Relaxed surfaces of Ti2Ni (I4/mmm)

Miller indices refer to the conventional cell with roughly a = 3.0 Å, c = 9.8 Å. A slab's termination, or an adsorbate's site, needn't be the most stable one. Unless it was free, the lattice is the bulk crystal's, which may come from another functional.

A (103) slab (7 Ni and 14 Ti atoms), relaxed in r2SCAN:
21
Lattice="2.9923 0 0 -1.4962 6.5996 0 0 0 27.9881" pbc="T T F"
Ti 0 4.55 7.348
Ti 0 0.432 7.44
Ni 1.496 2.502 7.692
Ni 1.496 0.469 9.468
Ti 0 2.626 9.604
Ti 1.496 4.973 9.623
Ti 0 0.585 11.73
Ni 0 5.068 11.771
Ti 1.496 2.94 11.904
Ti 1.496 5.165 13.931
Ni 0 3.023 13.994
Ti 1.496 0.882 14.057
Ti 1.496 3.107 16.085
Ni 0 0.979 16.217
Ti 0 5.462 16.258
Ti 1.496 1.074 18.365
Ti 0 3.421 18.384
Ni 1.496 5.578 18.52
Ni 1.496 3.545 20.296
Ti 0 5.615 20.548
Ti 0 1.497 20.64

A (110) slab (7 Ni and 14 Ti atoms), relaxed in r2SCAN:
21
Lattice="4.2318 0 0 -2.1159 4.8382 0 0 0 27.3954" pbc="T T F"
Ti 2.116 1.449 7.414
Ti 0 3.389 7.414
Ni 0 0 7.526
Ni 2.116 0 9.376
Ti 0 1.539 9.463
Ti 2.116 3.3 9.463
Ni 0 0 11.592
Ti 2.116 1.516 11.588
Ti 0 3.322 11.588
Ni 2.116 0 13.698
Ti 0 1.519 13.698
Ti 2.116 3.319 13.698
Ni 0 0 15.803
Ti 2.116 1.516 15.808
Ti 0 3.322 15.808
Ti 0 1.539 17.933
Ti 2.116 3.3 17.933
Ni 2.116 0 18.019
Ni 0 0 19.869
Ti 2.116 1.449 19.982
Ti 0 3.389 19.982

A (001) slab (3 Ni and 6 Ti atoms), relaxed in r2SCAN with the first 3 atoms held:
9
Lattice="2.9923 0 0 0 2.9923 0 0 0 27.6944" pbc="T T F"
Ni 1.496 1.496 12.188
Ti 0 0 13.708
Ti 1.496 1.496 15.506
Ni 0 0 7.572
Ti 1.496 1.496 8.848
Ti 0 0 10.673
Ni 0 0 17.041
Ti 1.496 1.496 18.547
Ti 0 0 20.304

A (112) slab (16 Ni and 32 Ti atoms), relaxed in r2SCAN:
48
Lattice="5.2806 0 0 0 8.4636 0 0 0 30.2089" pbc="T T F"
Ni 0.256 0 7.695
Ti 1.154 2.27 8.067
Ti 1.154 6.193 8.067
Ti 2.986 0 8.63
Ti 3.201 4.232 8.839
Ni 4.401 2.026 9.283
Ni 4.401 6.438 9.283
Ti 0.547 0 9.923
Ti 0.588 4.232 9.918
Ti 2.174 2.118 10.6
Ti 2.174 6.345 10.6
Ni 3.559 0 11.043
Ni 3.533 4.232 11.26
Ti 4.961 2.119 11.837
Ti 4.961 6.344 11.837
Ti 1.364 0 12.563
Ti 1.331 4.232 12.574
Ni 2.743 2.146 13.174
Ni 2.743 6.317 13.174
Ti 4.125 0 13.745
Ti 4.132 4.232 13.807
Ti 0.496 2.112 14.495
Ti 0.496 6.351 14.495
Ni 1.896 0 15.099
Ni 1.882 4.232 15.109
Ti 3.282 2.119 15.714
Ti 3.282 6.344 15.714
Ti 4.927 0 16.402
Ti 4.934 4.232 16.464
Ni 1.036 2.086 17.035
Ni 1.036 6.378 17.035
Ti 2.448 0 17.635
Ti 2.415 4.232 17.646
Ti 4.098 2.113 18.372
Ti 4.098 6.351 18.372
Ni 0.245 0 18.949
Ni 0.22 4.232 19.166
Ti 1.605 2.113 19.609
Ti 1.605 6.35 19.609
Ti 3.191 0 20.291
Ti 3.231 4.232 20.286
Ni 4.658 2.206 20.925
Ni 4.658 6.257 20.925
Ti 0.577 0 21.369
Ti 0.793 4.232 21.579
Ti 2.624 1.961 22.142
Ti 2.624 6.502 22.142
Ni 3.523 4.232 22.514

A (105) slab (20 Ni and 40 Ti atoms), relaxed in r2SCAN:
60
Lattice="2.9923 0 0 0 17.818 0 0 0 30.9502" pbc="T T F"
Ni 0 0.03 7.623
Ti 1.496 2.023 7.83
Ti 0 11.045 7.923
Ti 0 4.363 8.477
Ti 1.496 13.276 8.471
Ni 1.496 6.309 9.208
Ni 0 15.241 9.188
Ti 0 8.43 9.345
Ti 1.496 17.323 9.449
Ti 0 1.797 10.095
Ti 1.496 10.711 10.156
Ni 1.496 3.873 10.451
Ni 0 12.791 10.456
Ti 0 5.95 11.082
Ti 1.496 14.844 11.105
Ti 1.496 8.21 11.697
Ti 0 17.103 11.794
Ni 1.496 1.382 12.189
Ni 0 10.272 12.241
Ti 0 3.445 12.661
Ti 1.496 12.349 12.693
Ti 1.496 5.689 13.398
Ti 0 14.579 13.431
Ni 0 7.763 13.803
Ni 1.496 16.653 13.889
Ti 0 0.931 14.304
Ti 1.496 9.835 14.306
Ti 1.496 3.164 14.979
Ti 0 12.065 15.018
Ni 0 5.258 15.458
Ni 1.496 14.161 15.492
Ti 1.496 7.354 15.933
Ti 0 16.255 15.971
Ti 1.496 0.67 16.646
Ti 0 9.584 16.645
Ni 0 2.766 17.061
Ni 1.496 11.656 17.147
Ti 1.496 4.839 17.519
Ti 0 13.73 17.552
Ti 0 7.069 18.257
Ti 1.496 15.974 18.289
Ni 1.496 9.147 18.709
Ni 0 0.219 18.761
Ti 1.496 2.316 19.157
Ti 0 11.209 19.254
Ti 0 4.574 19.845
Ti 1.496 13.469 19.868
Ni 1.496 6.628 20.495
Ni 0 15.546 20.499
Ti 0 8.708 20.795
Ti 1.496 17.622 20.855
Ti 0 2.095 21.501
Ti 1.496 10.989 21.605
Ni 0 13.11 21.742
Ni 1.496 4.178 21.762
Ti 0 6.143 22.48
Ti 1.496 15.056 22.473
Ti 1.496 8.374 23.028
Ti 0 17.396 23.121
Ni 1.496 1.57 23.327

A (102) slab (10 Ni and 20 Ti atoms), relaxed in r2SCAN:
30
Lattice="2.9923 0 0 0 11.3775 0 0 0 27.0978" pbc="T T F"
Ti 0 5.267 7.523
Ni 1.496 3.417 8.141
Ti 0 1.286 8.222
Ti 1.496 10.191 8.553
Ni 0 8.217 9.217
Ti 1.496 6.144 9.585
Ti 0 3.837 10.032
Ni 1.496 1.664 10.201
Ti 0 11.009 10.705
Ti 1.496 8.705 11.137
Ni 0 6.636 11.687
Ti 1.496 4.614 12.239
Ti 0 2.244 12.427
Ni 1.496 0.14 12.78
Ti 0 9.461 13.34
Ti 1.496 7.178 13.758
Ni 0 5.121 14.317
Ti 1.496 3.017 14.67
Ti 0 0.648 14.859
Ni 1.496 10.002 15.411
Ti 0 7.934 15.961
Ti 1.496 5.63 16.393
Ni 0 3.598 16.897
Ti 1.496 1.425 17.066
Ti 0 10.495 17.513
Ni 1.496 8.422 17.881
Ti 0 6.448 18.545
Ti 1.496 3.975 18.876
Ni 0 1.844 18.957
Ti 1.496 11.372 19.575

A (213) slab (10 Ni and 20 Ti atoms), relaxed in r2SCAN:
30
Lattice="5.2806 0 0 0.8478 6.6371 0 0 0 25.8954" pbc="T T F"
Ti 1.087 5.839 7.437
Ti 3.14 3.686 7.51
Ni 4.474 1.494 7.679
Ti 2.214 1.046 8.646
Ti 0.593 3.274 8.565
Ni 4.452 5.458 8.733
Ni 3.486 2.98 9.778
Ti 4.974 0.753 9.851
Ti 2.134 5.13 9.85
Ni 2.728 0.279 11.016
Ti 1.375 2.509 11.15
Ti 4.984 4.732 11.077
Ti 4.128 2.164 12.301
Ni 2.74 4.357 12.283
Ti 1.349 6.57 12.38
Ti 4.125 6.221 13.515
Ni 1.887 1.797 13.612
Ti 5.779 3.99 13.594
Ti 3.252 3.646 14.746
Ti 4.923 1.423 14.819
Ni 1.898 5.875 14.88
Ti 2.492 1.024 16.045
Ti 4.933 5.401 16.044
Ni 1.14 3.175 16.117
Ni 0.175 0.697 17.162
Ti 2.413 5.108 17.249
Ti 4.033 2.881 17.331
Ni 5.433 4.66 18.217
Ti 1.486 2.468 18.386
Ti 3.54 0.315 18.459
